Relaxed surfaces of Li3BO (R-3m)

Miller indices refer to the conventional cell with roughly a = 3.1 Å, c = 58.2 Å. A slab's termination, or an adsorbate's site, needn't be the most stable one. Unless it was free, the lattice is the bulk crystal's, which may come from another functional.

A (0001) slab (4 B, 12 Li and 4 O atoms), relaxed in r2SCAN with the first 10 atoms held:
20
Lattice="3.1017 0 0 -1.5509 2.6862 0 0 0 34.2066" pbc="T T F"
Li 0 1.791 12.588
B 0 0 13.918
B 1.551 0.895 13.922
Li 0 1.791 15.707
B 0 0 17.492
B 1.551 0.895 17.497
Li 0 1.791 18.826
Li 1.551 0.895 20.338
O 0 1.791 20.905
Li 0 0 21.652
Li 0 0 7.083
O 1.551 0.895 7.758
Li 0 1.791 8.426
Li 1.551 0.895 9.775
O 0 1.791 10.463
Li 0 0 11.099
Li 0 1.791 23.021
O 0 0 23.621
Li 1.551 0.895 24.388
Li 0 0 27.243
